Relaxed surfaces of K2SnSi3O10H2 (P21/c)

Miller indices refer to the conventional cell with roughly a = 7.2 Å, b = 10.1 Å, c = 13.1 Å, beta = 89.0°. A slab's termination, or an adsorbate's site, needn't be the most stable one. Unless it was free, the lattice is the bulk crystal's, which may come from another functional.

A (001) slab (8 H, 8 K, 40 O, 12 Si and 4 Sn atoms), relaxed in r2SCAN with the first 36 atoms held:
72
Lattice="7.2424 0 0 0 10.1608 0 0 0 30.3434" pbc="T T F"
O 3.216 8.318 12.112
O 6.122 8.787 12.204
Sn 4.883 7.156 12.409
O 3.553 5.628 12.677
O 6.481 5.929 12.682
Si 3.685 4.042 12.906
Si 6.67 4.342 12.871
O 5.241 3.587 13.15
O 1.322 1.732 13.418
K 4.434 0.426 13.46
H 7.158 9.191 13.805
H 0.9 0.191 13.998
K 1.467 6.906 13.95
O 0.367 4.106 14.193
O 2.943 3.607 14.307
O 4.76 7.794 14.344
O 0.684 9.452 14.343
Si 1.457 2.922 14.514
Si 4.628 7.239 15.83
O 5.401 0.709 16
O 1.325 2.367 16
O 3.142 6.554 16.037
O 5.718 6.054 16.15
H 5.185 9.97 16.345
K 4.618 3.255 16.393
H 6.17 0.97 16.539
O 4.763 8.429 16.925
K 1.651 9.735 16.883
O 0.843 6.574 17.193
Si 2.4 6.119 17.437
Si 6.658 5.819 17.472
O 6.846 4.232 17.661
O 2.532 4.533 17.667
Sn 1.202 3.005 17.934
O 7.206 1.373 18.139
O 2.869 1.843 18.231
O 5.151 7.277 7.832
H 5.435 5.536 8.157
K 0.536 7.079 8.358
O 5.8 4.823 8.745
Si 4.823 7.913 9.223
O 3.32 8.595 9.435
H 5.665 5.301 9.589
O 5.886 9.179 9.57
K 5.129 2.451 9.915
O 5.052 6.83 10.43
O 1.017 8.673 10.62
Si 2.599 9.069 10.82
Si 6.818 9.408 10.88
O 2.694 0.551 10.973
O 7.06 0.866 11.005
Sn 1.401 2.02 11.494
O 0.126 3.602 11.573
O 3.081 3.168 11.659
O 3.004 6.993 18.684
O 5.959 6.558 18.77
Sn 4.684 8.141 18.849
O 6.267 9.295 19.339
O 3.391 9.61 19.371
Si 6.51 0.753 19.464
Si 3.486 1.092 19.523
O 5.068 1.488 19.723
O 1.033 3.33 19.914
K 0.956 7.71 20.428
O 0.199 0.982 20.773
H 0.42 4.859 20.755
O 2.765 1.566 20.909
Si 1.261 2.248 21.12
O 0.285 5.338 21.599
K 5.549 3.082 21.986
H 0.65 4.625 22.187
O 0.934 2.884 22.511

A (012) slab (16 H, 16 K, 80 O, 24 Si and 8 Sn atoms), relaxed in r2SCAN with the first 56 atoms held:
144
Lattice="7.2424 0 0 0.3858 24.1929 0 0 0 26.5166" pbc="T T F"
H 5.57 4.176 11.384
O 1.422 14.719 11.389
Si 1.843 7.784 11.534
O 3.939 11.055 11.46
O 6.7 24.101 11.511
O 5.787 5.119 11.582
O 6.867 11.304 11.627
K 5.013 21.908 11.59
O 3.409 0.353 11.689
K 2.037 3.687 11.708
O 3.328 8.472 11.732
Si 2.978 14.968 11.841
O 0.753 8.954 11.908
Si 7.236 15.201 12.033
Sn 5.269 12.483 12.064
H 6.556 5.046 12.176
H 1.479 21.814 12.169
O 3.602 13.62 12.445
O 1.71 6.512 12.481
K 5.197 17.941 12.518
Sn 5.076 1.167 12.568
H 0.494 22.893 12.636
O 1.903 18.9 12.669
O 6.507 13.965 12.777
O 3.111 16.176 12.895
O 1.263 22.382 12.947
O 7.425 16.431 13.053
K 1.853 11.437 13.223
K 5.004 7.044 13.293
O 6.674 2.05 13.464
O 3.746 2.306 13.622
O 5.98 20.292 13.57
O 0.349 4.517 13.739
O 5.339 23.775 13.847
Sn 1.78 17.314 13.948
H 6.748 19.781 13.88
K 1.66 0.541 13.998
O 5.146 11.969 14.035
O 3.254 4.862 14.072
H 0.301 13.435 14.341
H 5.763 20.861 14.348
Si 6.863 3.28 14.483
Sn 1.587 5.998 14.452
O 6.103 9.528 14.609
Si 3.878 3.513 14.675
O 3.528 10.009 14.784
K 4.82 14.795 14.809
O 3.447 18.129 14.828
O 7.232 7.178 14.889
O 1.07 13.363 14.934
K 2.23 20.766 14.927
Si 5.014 10.697 14.982
O 0.542 18.574 15.006
O 5.434 3.763 15.127
O 2.918 7.427 15.057
H 1.286 14.305 15.133
O 0.391 17.901 7.747
K 5.632 22.283 7.82
O 3.693 18.042 7.912
K 2.229 15.999 8.133
K 6.661 12.326 8.238
O 5.358 15.029 8.301
O 0.657 20.531 8.291
Sn 1.773 8.786 8.497
O 3.606 20.663 8.537
O 5.296 3.677 8.74
Si 7.353 19.061 8.792
Si 4.119 19.154 8.953
O 6.126 1.105 9.126
H 7.239 4.284 9.137
O 1.827 13.158 9.068
O 5.749 19.281 9.138
Sn 2.002 21.712 9.2
O 3.574 1.603 9.291
O 3.485 9.557 9.285
H 2.518 12.533 9.32
O 0.45 22.979 9.339
O 0.885 4.584 9.407
K 4.517 6.018 9.386
O 3.315 23.224 9.406
Si 5.053 2.315 9.504
O 0.476 10.042 9.46
H 0.826 5.535 9.581
H 1.609 13.606 9.906
Si 5.2 14.889 9.881
O 1.691 7.335 9.972
Si 7.062 0.206 10.102
Si 2.82 0.474 10.188
O 5.38 13.302 10.203
O 0.829 18.733 10.242
O 1.257 0.936 10.337
O 3.73 15.387 10.441
O 3.518 18.853 10.484
O 5.625 9.076 10.779
Si 4.074 9.606 10.791
O 6.299 15.722 10.791
Si 7.048 9.872 10.932
O 2.078 20.923 11.021
O 5.164 2.591 11.112
Si 2.064 19.28 11.138
O 1.692 15.891 15.405
Si 5.178 23.394 15.378
O 5.165 21.751 15.495
Si 7.051 8.61 15.585
O 0.558 2.76 15.725
Si 2.783 8.876 15.726
O 1.231 9.405 15.738
O 3.724 23.821 16.032
O 3.126 3.094 16.076
O 5.599 17.546 16.179
O 1.477 5.18 16.314
Si 4.037 18.007 16.329
O 6.414 23.942 16.275
Si 7.037 18.275 16.415
O 5.166 11.147 16.544
Si 1.657 3.592 16.635
H 5.247 4.875 16.61
H 6.03 12.946 16.936
Si 1.803 16.166 17.013
O 6.38 8.439 17.057
K 2.34 12.464 17.13
O 5.972 13.897 17.109
O 3.928 19.45 17.111
H 4.338 5.949 17.197
O 3.372 8.924 17.232
O 3.283 16.879 17.225
O 6.793 19.695 17.177
Sn 5.241 20.962 17.317
O 5.03 5.324 17.449
H 6.86 14.198 17.379
O 0.731 17.377 17.391
O 1.493 23.394 17.379
Si 3.123 23.521 17.564
Si 7.132 23.614 17.724
O 1.561 14.805 17.777
Sn 5.083 9.696 18.019
O 3.636 22.011 17.98
O 1.499 3.453 18.215
O 6.586 22.144 18.225
K 0.196 6.156 18.278
K 4.628 2.482 18.383
O 3.163 0.439 18.604
K 1.611 20.392 18.696
O 6.465 0.581 18.769

A (012) slab (16 H, 16 K, 80 O, 24 Si and 8 Sn atoms), relaxed in r2SCAN with the first 56 atoms held:
144
Lattice="7.2424 0 0 0.3858 24.1929 0 0 0 26.5166" pbc="T T F"
H 5.57 4.176 11.384
O 1.422 14.719 11.389
Si 1.843 7.784 11.534
O 3.939 11.055 11.46
O 6.7 24.101 11.511
O 5.787 5.119 11.582
O 6.867 11.304 11.627
K 5.013 21.908 11.59
O 3.409 0.353 11.689
K 2.037 3.687 11.708
O 3.328 8.472 11.732
Si 2.978 14.968 11.841
O 0.753 8.954 11.908
Si 7.236 15.201 12.033
Sn 5.269 12.483 12.064
H 6.556 5.046 12.176
H 1.479 21.814 12.169
O 3.602 13.62 12.445
O 1.71 6.512 12.481
K 5.197 17.941 12.518
Sn 5.076 1.167 12.568
H 0.494 22.893 12.636
O 1.903 18.9 12.669
O 6.507 13.965 12.777
O 3.111 16.176 12.895
O 1.263 22.382 12.947
O 7.425 16.431 13.053
K 1.853 11.437 13.223
K 5.004 7.044 13.293
O 6.674 2.05 13.464
O 3.746 2.306 13.622
O 5.98 20.292 13.57
O 0.349 4.517 13.739
O 5.339 23.775 13.847
Sn 1.78 17.314 13.948
H 6.748 19.781 13.88
K 1.66 0.541 13.998
O 5.146 11.969 14.035
O 3.254 4.862 14.072
H 0.301 13.435 14.341
H 5.763 20.861 14.348
Si 6.863 3.28 14.483
Sn 1.587 5.998 14.452
O 6.103 9.528 14.609
Si 3.878 3.513 14.675
O 3.528 10.009 14.784
K 4.82 14.795 14.809
O 3.447 18.129 14.828
O 7.232 7.178 14.889
O 1.07 13.363 14.934
K 2.23 20.766 14.927
Si 5.014 10.697 14.982
O 0.542 18.574 15.006
O 5.434 3.763 15.127
O 2.918 7.427 15.057
H 1.286 14.305 15.133
O 0.359 17.912 7.749
K 5.641 22.277 7.822
O 3.734 18.06 7.918
K 2.233 16.038 8.116
K 6.648 12.332 8.23
O 5.354 15.028 8.301
O 0.667 20.536 8.285
Sn 1.775 8.788 8.499
O 3.614 20.677 8.544
O 5.293 3.68 8.74
Si 7.349 19.075 8.797
O 1.803 13.215 9.042
Si 4.138 19.172 8.965
O 6.126 1.11 9.128
H 7.244 4.294 9.139
O 5.76 19.33 9.181
Sn 2.005 21.717 9.198
O 3.572 1.609 9.295
O 3.49 9.553 9.284
H 2.513 12.604 9.276
O 0.452 22.985 9.338
O 0.891 4.591 9.407
K 4.526 6.031 9.391
O 3.314 23.232 9.404
Si 5.053 2.319 9.506
O 0.473 10.041 9.458
H 0.836 5.542 9.582
H 1.593 13.65 9.89
Si 5.198 14.885 9.88
O 1.691 7.335 9.972
Si 7.063 0.209 10.103
Si 2.818 0.479 10.189
O 5.375 13.298 10.204
O 0.843 18.724 10.233
O 1.256 0.942 10.341
O 3.728 15.386 10.439
O 3.524 18.857 10.489
O 5.626 9.075 10.781
Si 4.075 9.606 10.792
O 6.299 15.717 10.789
Si 7.048 9.872 10.932
O 2.074 20.924 11.02
O 5.165 2.593 11.114
Si 2.068 19.281 11.138
O 1.691 15.889 15.403
Si 5.174 23.393 15.379
O 5.169 21.751 15.497
Si 7.051 8.61 15.584
O 0.558 2.764 15.728
Si 2.782 8.875 15.724
O 1.231 9.406 15.735
O 3.718 23.817 16.028
O 3.128 3.096 16.078
O 5.6 17.54 16.176
O 1.482 5.183 16.312
Si 4.038 18.003 16.328
O 6.4 23.95 16.284
Si 7.036 18.272 16.414
O 5.165 11.146 16.545
Si 1.659 3.597 16.637
H 5.264 4.831 16.626
H 6.02 12.939 16.935
Si 1.804 16.163 17.01
O 6.383 8.44 17.059
K 2.33 12.45 17.125
O 5.966 13.891 17.109
O 3.929 19.442 17.113
H 4.344 5.877 17.241
O 3.367 8.928 17.233
O 3.284 16.872 17.222
O 6.79 19.69 17.178
Sn 5.237 20.958 17.319
O 1.482 23.344 17.336
H 6.855 14.187 17.377
O 0.73 17.371 17.389
O 5.054 5.267 17.474
Si 3.105 23.502 17.552
Si 7.136 23.599 17.719
O 1.564 14.801 17.777
Sn 5.081 9.694 18.018
O 3.628 21.998 17.972
O 1.502 3.453 18.216
O 6.576 22.139 18.231
K 0.209 6.15 18.287
K 4.623 2.443 18.401
O 3.123 0.422 18.599
K 1.602 20.397 18.695
O 6.497 0.569 18.768
